Relaxed surfaces of MoSi4Zr2As2 (I4/mmm)

Miller indices refer to the conventional cell with roughly a = 3.6 Å, c = 23.2 Å. A slab's termination, or an adsorbate's site, needn't be the most stable one. Unless it was free, the lattice is the bulk crystal's, which may come from another functional.

A (001) slab (4 As, 2 Mo, 8 Si and 4 Zr atoms), relaxed in RPBE:
18
Lattice="5.0728 0 0 0 5.0731 0 0 0 25.4156" pbc="T T F"
As 0 0 7.636
As 2.536 2.537 7.636
Zr 2.536 0 8.605
Zr 0 2.537 8.605
Si 1.268 1.268 10.802
Si 3.805 1.268 10.802
Si 1.268 3.805 10.802
Si 3.805 3.805 10.802
Mo 0 0 12.708
Mo 2.536 2.537 12.708
Si 1.268 1.268 14.613
Si 3.805 1.268 14.613
Si 1.268 3.805 14.613
Si 3.805 3.805 14.613
Zr 2.536 0 16.811
Zr 0 2.537 16.811
As 0 0 17.779
As 2.536 2.537 17.779

A (001) slab with H added as an adsorbate (4 As, 1 H, 2 Mo, 8 Si and 4 Zr atoms), relaxed in RPBE with the first 10 atoms held:
19
Lattice="5.0728 0 0 0 5.0731 0 0 0 25.4156" pbc="T T F"
As 0 0 6.386
As 2.536 2.537 6.386
Zr 2.536 0 7.354
Zr 0 2.537 7.354
Si 1.268 1.268 9.552
Si 3.805 1.268 9.552
Si 1.268 3.805 9.552
Si 3.805 3.805 9.552
Mo 0 0 11.458
Mo 2.536 2.537 11.458
Si 1.268 1.268 13.38
Si 3.805 1.268 13.38
Si 1.268 3.805 13.38
Si 3.805 3.805 13.38
Zr 2.536 0 15.573
Zr 0 2.537 15.573
As 0 0 16.598
As 2.536 2.537 16.634
H 0 0 18.125
